Relaxed structures from a DFT study of CH3 adsorbed on Al/Rh-terminated RhAl(110)

They can include metastable forms and reference structures, such as a clean host or a free molecule. Learned potentials proposed many of the starting structures, and made any amorphous part.

A slab (Al32CH3Rh32), relaxed in rev-vdW-DF2 with the first 32 atoms held:
68
Lattice="10.3569 0 0 -3.4523 9.7646 0 0 0 22.5" pbc="T T F"
Rh 0.863 1.221 6
Al 3.452 1.221 6
Rh 6.042 1.221 6
Al 8.631 1.221 6
Al 0 3.662 6
Rh 2.589 3.662 6
Al 5.178 3.662 6
Rh 7.768 3.662 6
Rh -0.863 6.103 6
Al 1.726 6.103 6
Rh 4.315 6.103 6
Al 6.905 6.103 6
Al -1.726 8.544 6
Rh 0.863 8.544 6
Al 3.452 8.544 6
Rh 6.042 8.544 6
Al 0 0 8.114
Rh 2.589 0 8.114
Al 5.178 0 8.114
Rh 7.768 0 8.114
Rh -0.863 2.441 8.114
Al 1.726 2.441 8.114
Rh 4.315 2.441 8.114
Al 6.905 2.441 8.114
Al -1.726 4.882 8.114
Rh 0.863 4.882 8.114
Al 3.452 4.882 8.114
Rh 6.042 4.882 8.114
Rh -2.589 7.324 8.114
Al 0 7.324 8.114
Rh 2.589 7.324 8.114
Al 5.179 7.324 8.114
Rh 0.856 1.228 10.183
Al 3.453 1.226 10.238
Rh 6.049 1.216 10.185
Al 8.63 1.221 10.248
Rh 2.585 3.673 10.197
Al 5.185 3.657 10.243
Rh 7.775 3.656 10.185
Rh -0.863 6.096 10.192
Al 1.723 6.106 10.245
Rh 4.303 6.103 10.197
Al 6.9 6.1 10.238
Rh 0.87 8.546 10.192
Rh 6.032 8.548 10.183
Al -1.735 8.55 10.243
Al 0.004 3.671 10.271
Al 3.445 8.537 10.27
Rh 2.577 0.024 12.245
Rh 4.306 2.439 12.24
Rh 6.04 4.891 12.24
Rh 7.741 7.327 12.245
Rh 7.766 -0.001 12.262
Rh -0.863 2.442 12.263
Rh 0.853 4.97 12.306
Rh 2.502 7.302 12.307
Al 0.001 -0.001 12.427
Al 5.173 0.006 12.437
Al 1.723 2.462 12.409
Al 6.89 2.451 12.427
Al 3.486 4.859 12.448
Al 8.623 4.885 12.437
Al 5.157 7.318 12.409
Al -0.077 7.378 12.39
C 2.317 5.688 14.126
H 1.362 5.274 14.516
H 2.388 6.725 14.517
H 3.121 5.118 14.635

A slab (Al32CH3Rh32), relaxed in rev-vdW-DF2 with the first 32 atoms held:
68
Lattice="10.3569 0 0 -3.4523 9.7646 0 0 0 22.5" pbc="T T F"
Rh 0.863 1.221 6
Al 3.452 1.221 6
Rh 6.042 1.221 6
Al 8.631 1.221 6
Al 0 3.662 6
Rh 2.589 3.662 6
Al 5.178 3.662 6
Rh 7.768 3.662 6
Rh -0.863 6.103 6
Al 1.726 6.103 6
Rh 4.315 6.103 6
Al 6.905 6.103 6
Al -1.726 8.544 6
Rh 0.863 8.544 6
Al 3.452 8.544 6
Rh 6.042 8.544 6
Al 0 0 8.114
Rh 2.589 0 8.114
Al 5.178 0 8.114
Rh 7.768 0 8.114
Rh -0.863 2.441 8.114
Al 1.726 2.441 8.114
Rh 4.315 2.441 8.114
Al 6.905 2.441 8.114
Al -1.726 4.882 8.114
Rh 0.863 4.882 8.114
Al 3.452 4.882 8.114
Rh 6.042 4.882 8.114
Rh -2.589 7.324 8.114
Al 0 7.324 8.114
Rh 2.589 7.324 8.114
Al 5.179 7.324 8.114
Rh 0.854 1.225 10.183
Al 3.443 1.227 10.243
Rh 6.048 1.223 10.193
Al 0 3.662 10.248
Rh 2.582 3.669 10.183
Al 5.179 3.667 10.238
Rh 7.775 3.657 10.185
Rh -0.856 6.097 10.185
Rh 4.311 6.114 10.197
Al 6.911 6.098 10.243
Al -1.731 8.542 10.238
Rh 0.863 8.537 10.193
Al 3.449 8.546 10.244
Rh 6.029 8.544 10.197
Al 8.623 1.213 10.271
Al 1.73 6.112 10.27
Rh 2.563 0.004 12.245
Rh 4.303 2.465 12.245
Rh 6.032 4.881 12.24
Rh -2.591 7.332 12.24
Rh -0.864 2.441 12.263
Rh 0.863 4.883 12.262
Rh 2.579 7.412 12.306
Rh 4.229 9.745 12.305
Al 5.102 0.055 12.391
Al 1.727 2.441 12.427
Al 6.899 2.448 12.437
Al 3.45 4.903 12.408
Al 8.616 4.893 12.427
Al -0.008 7.327 12.437
Al 5.211 7.3 12.45
Al 6.884 9.76 12.408
C 4.042 8.126 14.124
H 3.085 7.718 14.513
H 4.117 9.165 14.51
H 4.843 7.554 14.637

A slab (Al32CH3Rh32), relaxed in rev-vdW-DF2 with the first 32 atoms held:
68
Lattice="10.3569 0 0 -3.4523 9.7646 0 0 0 22.5" pbc="T T F"
Rh 0.863 1.221 6
Al 3.452 1.221 6
Rh 6.042 1.221 6
Al 8.631 1.221 6
Al 0 3.662 6
Rh 2.589 3.662 6
Al 5.178 3.662 6
Rh 7.768 3.662 6
Rh -0.863 6.103 6
Al 1.726 6.103 6
Rh 4.315 6.103 6
Al 6.905 6.103 6
Al -1.726 8.544 6
Rh 0.863 8.544 6
Al 3.452 8.544 6
Rh 6.042 8.544 6
Al 0 0 8.114
Rh 2.589 0 8.114
Al 5.178 0 8.114
Rh 7.768 0 8.114
Rh -0.863 2.441 8.114
Al 1.726 2.441 8.114
Rh 4.315 2.441 8.114
Al 6.905 2.441 8.114
Al -1.726 4.882 8.114
Rh 0.863 4.882 8.114
Al 3.452 4.882 8.114
Rh 6.042 4.882 8.114
Rh -2.589 7.324 8.114
Al 0 7.324 8.114
Rh 2.589 7.324 8.114
Al 5.179 7.324 8.114
Rh 0.868 1.217 10.184
Al 3.451 1.219 10.25
Rh 6.041 1.223 10.188
Al 8.633 1.223 10.243
Al -0.002 3.659 10.243
Rh 2.589 3.663 10.189
Rh 7.75 3.674 10.184
Rh -0.865 6.102 10.188
Al 1.728 6.105 10.245
Rh 4.337 6.088 10.187
Al -1.725 8.546 10.25
Rh 0.86 8.547 10.184
Al 3.451 8.542 10.245
Rh 6.04 8.544 10.189
Al 5.176 3.659 10.27
Al 6.907 6.107 10.27
Rh 9.489 2.444 12.238
Rh 2.587 7.325 12.241
Rh 2.589 0.001 12.259
Rh 7.766 0.005 12.252
Rh 4.305 2.43 12.258
Rh 0.858 4.883 12.252
Rh -2.582 7.338 12.258
Al 0 0.012 12.438
Al 1.715 2.438 12.438
Al 6.914 2.452 12.415
Al 3.448 4.896 12.418
Rh 6.032 4.891 12.373
Al 8.624 4.87 12.414
Al 0.004 7.327 12.436
Al 5.164 7.324 12.418
Al 1.724 9.76 12.436
C 6.216 4.765 14.547
H 7.061 4.147 14.882
H 6.351 5.778 14.945
H 5.292 4.333 14.95

A slab (Al32CH3Rh32), relaxed in rev-vdW-DF2 with the first 32 atoms held:
68
Lattice="10.3569 0 0 -3.4523 9.7646 0 0 0 22.5" pbc="T T F"
Rh 0.863 1.221 6
Al 3.452 1.221 6
Rh 6.042 1.221 6
Al 8.631 1.221 6
Al 0 3.662 6
Rh 2.589 3.662 6
Al 5.178 3.662 6
Rh 7.768 3.662 6
Rh -0.863 6.103 6
Al 1.726 6.103 6
Rh 4.315 6.103 6
Al 6.905 6.103 6
Al -1.726 8.544 6
Rh 0.863 8.544 6
Al 3.452 8.544 6
Rh 6.042 8.544 6
Al 0 0 8.114
Rh 2.589 0 8.114
Al 5.178 0 8.114
Rh 7.768 0 8.114
Rh -0.863 2.441 8.114
Al 1.726 2.441 8.114
Rh 4.315 2.441 8.114
Al 6.905 2.441 8.114
Al -1.726 4.882 8.114
Rh 0.863 4.882 8.114
Al 3.452 4.882 8.114
Rh 6.042 4.882 8.114
Rh -2.589 7.324 8.114
Al 0 7.324 8.114
Rh 2.589 7.324 8.114
Al 5.179 7.324 8.114
Rh 0.861 1.22 10.188
Al 3.454 1.223 10.245
Rh 6.063 1.206 10.187
Al 0.001 3.663 10.25
Rh 2.586 3.664 10.184
Al 5.177 3.659 10.245
Rh 7.766 3.662 10.189
Rh -0.858 6.099 10.184
Al 1.725 6.101 10.25
Rh 4.315 6.105 10.188
Al 6.907 6.106 10.244
Al -1.728 8.541 10.244
Rh 0.863 8.546 10.189
Rh 6.024 8.557 10.184
Al 8.633 1.224 10.27
Al 3.449 8.541 10.27
Rh 4.313 2.443 12.241
Rh 7.763 7.327 12.238
Rh 2.584 0 12.252
Rh -0.856 2.455 12.258
Rh 0.862 4.883 12.259
Rh 6.04 4.887 12.252
Rh 2.578 7.312 12.258
Al 5.174 0.014 12.418
Rh 7.758 0.007 12.373
Al 1.731 2.445 12.436
Al 6.89 2.441 12.418
Al -1.727 4.894 12.438
Al 3.45 4.877 12.436
Al -0.011 7.32 12.438
Al 5.188 7.333 12.415
Al 6.898 9.753 12.415
C 4.471 9.65 14.55
H 5.344 9.076 14.889
H 3.567 9.168 14.943
H 8.001 0.902 14.952

A slab (Al32CH3Rh32), relaxed in rev-vdW-DF2 with the first 32 atoms held:
68
Lattice="10.3569 0 0 -3.4523 9.7646 0 0 0 22.5" pbc="T T F"
Rh 0.863 1.221 6
Al 3.452 1.221 6
Rh 6.042 1.221 6
Al 8.631 1.221 6
Al 0 3.662 6
Rh 2.589 3.662 6
Al 5.178 3.662 6
Rh 7.768 3.662 6
Rh -0.863 6.103 6
Al 1.726 6.103 6
Rh 4.315 6.103 6
Al 6.905 6.103 6
Al -1.726 8.544 6
Rh 0.863 8.544 6
Al 3.452 8.544 6
Rh 6.042 8.544 6
Al 0 0 8.114
Rh 2.589 0 8.114
Al 5.178 0 8.114
Rh 7.768 0 8.114
Rh -0.863 2.441 8.114
Al 1.726 2.441 8.114
Rh 4.315 2.441 8.114
Al 6.905 2.441 8.114
Al -1.726 4.882 8.114
Rh 0.863 4.882 8.114
Al 3.452 4.882 8.114
Rh 6.042 4.882 8.114
Rh -2.589 7.324 8.114
Al 0 7.324 8.114
Rh 2.589 7.324 8.114
Al 5.179 7.324 8.114
Rh 0.855 1.226 10.185
Al 3.451 1.215 10.237
Rh 6.049 1.213 10.183
Al 8.631 1.22 10.248
Rh 2.583 3.66 10.192
Al 5.187 3.656 10.243
Rh 7.777 3.658 10.183
Rh -0.851 6.103 10.197
Al 1.73 6.101 10.244
Rh 4.315 6.11 10.192
Al 6.909 6.105 10.238
Al -1.733 8.55 10.243
Rh 0.868 8.533 10.197
Rh 6.035 8.55 10.185
Al 0.007 3.669 10.271
Al 3.448 8.535 10.27
Rh 2.598 0.003 12.24
Rh 4.327 2.418 12.245
Rh 6.067 4.879 12.245
Rh 7.769 7.314 12.24
Rh -0.863 2.441 12.262
Rh 0.948 4.903 12.304
Rh 2.598 7.235 12.307
Rh 4.315 9.763 12.263
Al 1.731 2.435 12.436
Al 6.903 2.442 12.427
Al 3.529 4.827 12.39
Al -1.706 4.886 12.409
Al -0.035 7.348 12.448
Al 5.185 7.321 12.436
Al 1.728 9.743 12.409
Al -3.438 9.754 12.428
C 1.132 6.52 14.126
H 1.055 5.481 14.515
H 2.09 6.929 14.516
H 0.33 7.092 14.635
